Relaxed structures from a DFT study of acetone adsorbed on fluorinated monoclinic HfO2(-111), with 18.3 F per nm²

They can include metastable forms and reference structures, such as a clean host or a free molecule. Learned potentials proposed many of the starting structures, and made any amorphous part.

A slab (C3F48H6Hf36O49), relaxed in r2SCAN+rVV10 with the first 48 atoms held:
142
Lattice="11.8704 0 0 -4.9449 11.0328 0 0 0 32" pbc="T T F"
F 9.338 1.95 5.002
F 3.736 5.632 5
F -1.868 9.308 5
F 0.893 5.012 5.549
F 6.496 1.331 5.55
F 7.156 8.689 5.55
F 2.478 2.905 5.79
F 8.741 6.584 5.793
F 3.136 10.257 5.793
F -0.059 2.375 5.91
F 6.208 6.051 5.912
F 0.603 9.726 5.913
F 7.902 3.656 6.112
F 2.297 7.333 6.113
F -3.308 11.009 6.113
F 10.588 0.273 6.436
F 4.982 3.952 6.436
F -0.624 7.63 6.437
O 4.238 0.622 6.831
Hf 9.644 2.478 6.787
O -1.368 4.301 6.831
Hf 4.039 6.155 6.787
O 4.898 7.978 6.832
Hf -1.566 9.832 6.787
Hf 6.326 0.195 7.047
Hf 0.721 3.875 7.045
Hf 6.986 7.552 7.046
Hf 3.796 2.488 7.232
Hf -1.809 6.166 7.234
Hf 4.457 9.844 7.234
F 8.348 0.873 7.5
F 2.743 4.551 7.499
F -2.862 8.229 7.502
Hf 0.484 0.349 7.714
Hf 6.749 4.027 7.713
Hf 1.143 7.705 7.713
F 1.806 2.053 7.871
O 5.873 2.157 7.941
F 8.072 5.729 7.873
O 0.267 5.835 7.941
F 2.467 9.407 7.875
O 6.533 9.512 7.942
O -0.677 2.062 8.205
O 5.588 5.74 8.205
O -0.017 9.419 8.206
O 8.494 3.226 8.455
O 2.889 6.904 8.455
O -2.716 10.583 8.455
O 3.807 2.905 9.192
O -1.791 6.579 9.174
O 4.477 10.282 9.164
O 6.598 0.216 9.495
O 1.017 3.878 9.523
O 7.262 7.563 9.48
O 0.214 0.256 9.82
O 6.474 3.933 9.821
O 0.874 7.595 9.816
Hf 5.497 1.987 10.13
Hf -0.108 5.654 10.117
Hf 6.15 9.333 10.099
O 4.853 7.776 10.227
O 4.212 0.418 10.293
Hf -0.276 2.322 10.319
O -1.394 4.102 10.27
Hf 5.975 6.001 10.292
Hf 0.368 9.668 10.273
O 9.648 1.694 10.547
Hf 8.535 3.478 10.513
O 4.027 5.356 10.547
Hf 2.933 7.144 10.49
O -1.59 9.04 10.493
Hf -2.683 10.824 10.496
Hf 8.367 0.133 10.71
Hf -2.842 7.478 10.713
Hf 2.774 3.767 10.774
O 1.775 1.825 11.031
O 8.024 5.538 10.974
O 2.415 9.205 10.957
O 7.265 1.922 11.347
O -3.981 9.254 11.341
O 1.644 5.568 11.383
O 5.071 10.18 11.641
O 4.431 2.836 11.713
O -1.139 6.574 11.656
O 6.042 6.381 12.328
O 0.358 9.818 12.329
O -0.205 2.641 12.36
O 8.88 3.76 12.61
O 3.252 7.398 12.591
O -2.347 10.968 12.589
O 3.001 10.962 12.82
F 6.41 3.797 12.941
O -3.223 7.322 12.857
F 0.077 0.058 12.987
O 2.378 3.567 12.959
Hf 2.131 9.115 13.04
Hf 1.468 1.704 13.131
Hf 7.738 5.478 13.06
F 0.824 7.368 13.22
F 5.582 1.155 13.296
F -0.141 5.023 13.431
F 6.142 8.69 13.447
Hf 2.037 5.578 13.577
Hf -3.641 9.327 13.608
Hf 5.012 10.667 13.632
Hf 7.593 1.929 13.695
Hf 4.503 3.293 13.733
O 4.077 5.205 13.695
Hf -1.22 6.998 13.677
O 9.665 1.555 13.753
Hf 4.86 7.041 14.046
O -1.633 8.907 13.993
Hf -0.711 10.67 13.991
Hf -1.396 3.373 14.058
F 3.341 1.651 14.229
F -2.441 5.499 14.39
F 3.844 9.116 14.366
F 0.349 2.22 14.719
F 6.572 5.808 14.676
F 1.051 9.618 14.675
F -3.182 10.934 14.809
F 8.434 3.329 14.942
F 2.803 6.953 14.918
F 6.038 2.716 14.97
F 7.67 0.697 15.177
F 1.554 4.741 15.222
F 7.95 8.314 15.199
F 6.023 10.492 15.256
F -0.36 6.823 15.375
F 4.334 0.025 15.85
O 3.919 3.659 15.79
F -1.096 3.825 15.875
F 5.143 7.417 15.88
H 2.642 1.624 16.717
H 1.364 2.85 16.881
C 3.28 3.663 16.851
C 2.367 2.554 17.211
H 4.029 5.606 17.342
C 3.418 4.816 17.772
H 2.419 5.19 18.009
H 2.324 2.421 18.291
H 3.852 4.469 18.714

A slab (C3F48H6Hf36O49), relaxed in r2SCAN+rVV10 with the first 48 atoms held:
142
Lattice="11.8704 0 0 -4.9449 11.0328 0 0 0 32" pbc="T T F"
F 9.338 1.95 5.002
F 3.736 5.632 5
F -1.868 9.308 5
F 0.893 5.012 5.549
F 6.496 1.331 5.55
F 7.156 8.689 5.55
F 2.478 2.905 5.79
F 8.741 6.584 5.793
F 3.136 10.257 5.793
F -0.059 2.375 5.91
F 6.208 6.051 5.912
F 0.603 9.726 5.913
F 7.902 3.656 6.112
F 2.297 7.333 6.113
F -3.308 11.009 6.113
F 10.588 0.273 6.436
F 4.982 3.952 6.436
F -0.624 7.63 6.437
O 4.238 0.622 6.831
Hf 9.644 2.478 6.787
O -1.368 4.301 6.831
Hf 4.039 6.155 6.787
O 4.898 7.978 6.832
Hf -1.566 9.832 6.787
Hf 6.326 0.195 7.047
Hf 0.721 3.875 7.045
Hf 6.986 7.552 7.046
Hf 3.796 2.488 7.232
Hf -1.809 6.166 7.234
Hf 4.457 9.844 7.234
F 8.348 0.873 7.5
F 2.743 4.551 7.499
F -2.862 8.229 7.502
Hf 0.484 0.349 7.714
Hf 6.749 4.027 7.713
Hf 1.143 7.705 7.713
F 1.806 2.053 7.871
O 5.873 2.157 7.941
F 8.072 5.729 7.873
O 0.267 5.835 7.941
F 2.467 9.407 7.875
O 6.533 9.512 7.942
O -0.677 2.062 8.205
O 5.588 5.74 8.205
O -0.017 9.419 8.206
O 8.494 3.226 8.455
O 2.889 6.904 8.455
O -2.716 10.583 8.455
O 3.813 2.901 9.173
O -1.789 6.604 9.164
O 4.468 10.26 9.194
O 6.622 0.201 9.524
O 0.996 3.886 9.479
O 7.258 7.571 9.496
O 0.209 0.255 9.822
O 6.48 3.917 9.816
O 0.874 7.611 9.819
Hf 5.497 1.976 10.116
Hf -0.115 5.655 10.099
Hf 6.157 9.342 10.131
O -1.412 4.098 10.226
O 4.211 0.424 10.271
Hf -0.291 2.324 10.292
Hf 5.973 5.99 10.272
O 4.872 7.773 10.292
Hf 0.384 9.677 10.32
O 9.632 1.679 10.548
Hf 8.538 3.466 10.49
O 4.015 5.363 10.493
Hf 2.922 7.146 10.496
O -1.563 9.049 10.547
Hf -2.675 10.833 10.513
Hf 2.763 3.8 10.712
Hf -2.843 7.488 10.71
Hf 8.379 0.089 10.775
O 1.759 1.861 10.974
O 8.02 5.527 10.957
O 2.435 9.18 11.032
O 1.624 5.577 11.34
O -3.946 9.278 11.347
O 7.249 1.89 11.383
O -1.195 6.502 11.641
O 4.466 2.897 11.656
O 5.092 10.191 11.714
O -0.224 2.704 12.328
O 5.963 6.14 12.328
O 0.455 9.996 12.361
O 2.614 0.083 12.611
O 8.857 3.72 12.591
O 3.258 7.29 12.589
O -3.264 7.284 12.82
F 0.144 0.12 12.942
O 2.382 3.645 12.857
Hf 7.736 5.438 13.039
F 0.736 7.413 12.986
O 3.038 10.922 12.961
Hf 1.473 1.801 13.06
Hf 2.128 9.058 13.133
F 6.429 3.691 13.22
F 6.243 8.51 13.296
F 5.463 1.346 13.431
F -0.124 5.013 13.447
Hf 7.642 1.901 13.577
Hf 1.965 5.65 13.607
Hf -1.254 6.99 13.632
O 9.682 1.528 13.695
Hf 4.384 3.32 13.677
Hf -3.617 9.284 13.695
Hf 5.162 10.649 13.735
O -1.545 8.91 13.752
Hf -1.405 3.364 14.046
O 3.972 5.229 13.993
Hf 4.895 6.992 13.99
Hf -0.735 10.729 14.059
F 4.002 9.006 14.23
F 3.164 1.823 14.39
F -2.421 5.439 14.366
F 0.306 2.131 14.676
F 6.656 5.941 14.675
F 1.008 9.575 14.72
F 2.419 7.259 14.808
F 8.408 3.275 14.919
F -2.777 10.684 14.943
F 6.698 10.07 14.971
F 7.158 1.064 15.222
F 1.684 4.638 15.199
F -3.54 8.052 15.177
F -0.245 6.816 15.257
F 5.245 3.147 15.375
F 4.992 7.378 15.849
O 4.579 11.016 15.791
F 4.508 0.148 15.876
F -1.123 3.739 15.88
H 3.3 8.99 16.724
H 2.022 10.217 16.882
C 3.938 11.027 16.85
C 3.025 9.921 17.214
H 9.641 1.935 17.331
C 9.021 1.153 17.763
H 8.022 1.536 17.986
H 2.979 9.792 18.295
H 9.443 0.813 18.713

A slab (C3F48H6Hf36O49), relaxed in r2SCAN+rVV10 with the first 48 atoms held:
142
Lattice="11.8704 0 0 -4.9449 11.0328 0 0 0 32" pbc="T T F"
F 9.338 1.95 5.002
F 3.736 5.632 5
F -1.868 9.308 5
F 0.893 5.012 5.549
F 6.496 1.331 5.55
F 7.156 8.689 5.55
F 2.478 2.905 5.79
F 8.741 6.584 5.793
F 3.136 10.257 5.793
F -0.059 2.375 5.91
F 6.208 6.051 5.912
F 0.603 9.726 5.913
F 7.902 3.656 6.112
F 2.297 7.333 6.113
F -3.308 11.009 6.113
F 10.588 0.273 6.436
F 4.982 3.952 6.436
F -0.624 7.63 6.437
O 4.238 0.622 6.831
Hf 9.644 2.478 6.787
O -1.368 4.301 6.831
Hf 4.039 6.155 6.787
O 4.898 7.978 6.832
Hf -1.566 9.832 6.787
Hf 6.326 0.195 7.047
Hf 0.721 3.875 7.045
Hf 6.986 7.552 7.046
Hf 3.796 2.488 7.232
Hf -1.809 6.166 7.234
Hf 4.457 9.844 7.234
F 8.348 0.873 7.5
F 2.743 4.551 7.499
F -2.862 8.229 7.502
Hf 0.484 0.349 7.714
Hf 6.749 4.027 7.713
Hf 1.143 7.705 7.713
F 1.806 2.053 7.871
O 5.873 2.157 7.941
F 8.072 5.729 7.873
O 0.267 5.835 7.941
F 2.467 9.407 7.875
O 6.533 9.512 7.942
O -0.677 2.062 8.205
O 5.588 5.74 8.205
O -0.017 9.419 8.206
O 8.494 3.226 8.455
O 2.889 6.904 8.455
O -2.716 10.583 8.455
O 3.816 2.917 9.164
O -1.787 6.621 9.166
O 4.462 10.283 9.193
O 6.605 0.141 9.487
O 1.021 3.89 9.476
O 7.255 7.583 9.488
O 0.217 0.258 9.813
O 6.463 3.942 9.805
O 0.886 7.619 9.821
Hf 5.534 1.951 10.075
Hf -0.132 5.653 10.101
Hf 6.148 9.353 10.114
O -1.389 4.085 10.189
O 4.221 0.402 10.252
Hf -0.282 2.321 10.28
Hf 5.985 5.996 10.266
O 4.857 7.786 10.274
Hf 0.384 9.666 10.32
Hf 8.525 3.451 10.516
Hf 2.927 7.152 10.495
Hf -2.67 10.833 10.498
O 9.674 1.679 10.588
O 4.026 5.355 10.555
O -1.556 9.043 10.578
Hf 2.756 3.785 10.689
Hf -2.856 7.487 10.721
Hf 8.352 0.144 10.793
O 8.017 5.541 10.943
O 1.77 1.858 10.985
O 2.425 9.189 11.092
O 7.265 1.899 11.178
O 1.617 5.577 11.345
O -3.948 9.292 11.342
O -1.212 6.485 11.647
O 4.443 2.764 11.65
O 5.091 10.218 11.693
O -0.184 2.681 12.338
O 6.036 6.274 12.305
O 0.443 10.024 12.435
O 9.039 3.874 12.544
O 2.664 0.082 12.583
O 3.259 7.274 12.605
F 0.16 0.146 12.95
O 2.438 3.655 12.862
O -3.242 7.325 12.862
F 0.684 7.473 12.927
F 6.387 3.841 12.988
Hf 7.777 5.409 13.036
O 3.052 10.932 13.013
Hf 1.522 1.802 13.088
Hf 2.134 9.058 13.173
F 6.28 8.594 13.296
Hf 4.491 3.378 13.546
F -0.076 5.065 13.514
Hf 2.003 5.697 13.561
Hf -1.268 7.004 13.641
Hf -3.639 9.337 13.721
Hf 5.146 10.655 13.666
F 5.722 1.457 13.809
O 9.681 1.53 13.942
Hf -1.409 3.351 13.926
O 4.017 5.258 13.906
Hf 4.973 7.01 13.935
O -1.565 8.955 13.907
Hf -0.752 10.769 13.998
F 4.075 8.948 14.201
F 3.338 1.83 14.314
F -2.45 5.475 14.422
Hf 7.654 1.243 14.705
F 0.45 2.32 14.695
F 6.696 5.948 14.676
F 2.204 7.442 14.735
F 7.969 3.187 14.827
F 1.364 10.136 14.763
F -2.956 10.912 14.842
F 6.538 10.171 15.029
F 1.815 4.784 15.237
F 8.177 8.187 15.245
F -0.333 6.888 15.308
O 5.158 3.444 15.537
F 3.932 10.914 15.517
F -1.417 3.611 15.814
F 4.857 7.129 15.837
F 4.326 0.008 15.886
F 6.859 1.327 16.425
C 5.09 3.492 16.78
H 3.001 3.189 16.94
H 7.075 4.239 16.941
H 4.016 1.813 17.36
C 3.919 2.903 17.459
C 6.166 4.161 17.531
H 5.799 5.177 17.736
H 3.872 3.169 18.511
H 6.337 3.675 18.49

A slab (C3F48H6Hf36O49), relaxed in r2SCAN+rVV10 with the first 48 atoms held:
142
Lattice="11.8704 0 0 -4.9449 11.0328 0 0 0 32" pbc="T T F"
F 9.338 1.95 5.002
F 3.736 5.632 5
F -1.868 9.308 5
F 0.893 5.012 5.549
F 6.496 1.331 5.55
F 7.156 8.689 5.55
F 2.478 2.905 5.79
F 8.741 6.584 5.793
F 3.136 10.257 5.793
F -0.059 2.375 5.91
F 6.208 6.051 5.912
F 0.603 9.726 5.913
F 7.902 3.656 6.112
F 2.297 7.333 6.113
F -3.308 11.009 6.113
F 10.588 0.273 6.436
F 4.982 3.952 6.436
F -0.624 7.63 6.437
O 4.238 0.622 6.831
Hf 9.644 2.478 6.787
O -1.368 4.301 6.831
Hf 4.039 6.155 6.787
O 4.898 7.978 6.832
Hf -1.566 9.832 6.787
Hf 6.326 0.195 7.047
Hf 0.721 3.875 7.045
Hf 6.986 7.552 7.046
Hf 3.796 2.488 7.232
Hf -1.809 6.166 7.234
Hf 4.457 9.844 7.234
F 8.348 0.873 7.5
F 2.743 4.551 7.499
F -2.862 8.229 7.502
Hf 0.484 0.349 7.714
Hf 6.749 4.027 7.713
Hf 1.143 7.705 7.713
F 1.806 2.053 7.871
O 5.873 2.157 7.941
F 8.072 5.729 7.873
O 0.267 5.835 7.941
F 2.467 9.407 7.875
O 6.533 9.512 7.942
O -0.677 2.062 8.205
O 5.588 5.74 8.205
O -0.017 9.419 8.206
O 8.494 3.226 8.455
O 2.889 6.904 8.455
O -2.716 10.583 8.455
O 3.814 2.925 9.162
O -1.798 6.583 9.192
O 4.474 10.258 9.174
O 6.601 0.207 9.478
O 0.993 3.892 9.495
O 7.281 7.555 9.523
O 0.215 0.241 9.816
O 6.48 3.935 9.819
O 0.869 7.612 9.82
Hf 5.49 1.977 10.096
Hf -0.108 5.665 10.128
Hf 6.158 9.333 10.119
O 4.194 0.42 10.228
Hf -0.291 2.312 10.272
O -1.392 4.096 10.297
Hf 5.988 5.999 10.318
O 4.871 7.78 10.269
Hf 0.369 9.679 10.295
O 9.621 1.685 10.493
Hf 8.527 3.467 10.495
O 4.042 5.372 10.547
Hf 2.93 7.157 10.512
Hf -2.673 10.82 10.494
O -1.578 9.034 10.552
Hf 8.367 0.123 10.712
Hf 2.762 3.81 10.71
Hf -2.836 7.449 10.772
O 1.756 1.847 10.962
O 8.043 5.502 11.033
O 2.418 9.219 10.977
O 7.228 1.897 11.336
O 1.66 5.601 11.343
O -3.962 9.248 11.383
O 4.413 2.828 11.638
O -1.172 6.521 11.705
O 5.124 10.253 11.656
O -0.298 2.458 12.331
O 0.429 10.05 12.335
O 6.06 6.321 12.359
O 2.605 0.039 12.591
O 8.859 3.597 12.586
O 3.272 7.437 12.61
O 2.344 3.606 12.82
F 0.803 7.479 12.941
O 3.042 11.005 12.861
Hf 1.479 1.752 13.046
F 6.345 3.741 12.979
O -3.223 7.255 12.956
Hf 7.732 5.384 13.127
Hf 2.132 9.158 13.062
F 0.164 0.011 13.216
F -0.013 4.831 13.28
F 5.487 1.338 13.442
F 6.121 8.702 13.43
Hf 7.571 1.977 13.608
Hf 4.357 3.317 13.626
Hf -3.57 9.256 13.606
Hf 1.988 5.609 13.686
Hf -1.111 6.975 13.72
Hf 5.045 10.679 13.677
O 4.059 5.236 13.758
O -1.524 8.881 13.78
O 9.579 1.555 14.007
Hf -1.361 3.311 13.977
Hf 4.869 7.056 14.06
Hf -0.741 10.727 14.06
F -2.25 5.307 14.175
F 3.191 1.774 14.366
F 3.827 9.178 14.389
F 0.39 2.26 14.678
F 6.621 5.912 14.717
F 0.981 9.501 14.687
F 8.029 3.593 14.81
F 2.816 7.015 14.938
F -2.814 10.671 14.912
F 0.428 6.391 14.963
F 7.295 0.975 15.206
F 5.375 3.145 15.246
F 2.053 4.386 15.178
F 7.795 8.448 15.241
F 5.9 10.508 15.376
O -1.832 7.159 15.748
F -1.236 3.771 15.832
F 4.501 0.104 15.878
F 5.15 7.491 15.882
H 8.513 5.131 16.806
C -1.969 6.682 16.885
H 7.781 6.729 16.903
C 8.595 6.114 17.288
H 0.031 7.203 17.433
C -0.816 6.638 17.812
H -0.534 5.581 17.903
H 8.519 5.972 18.363
H -1.11 6.971 18.808
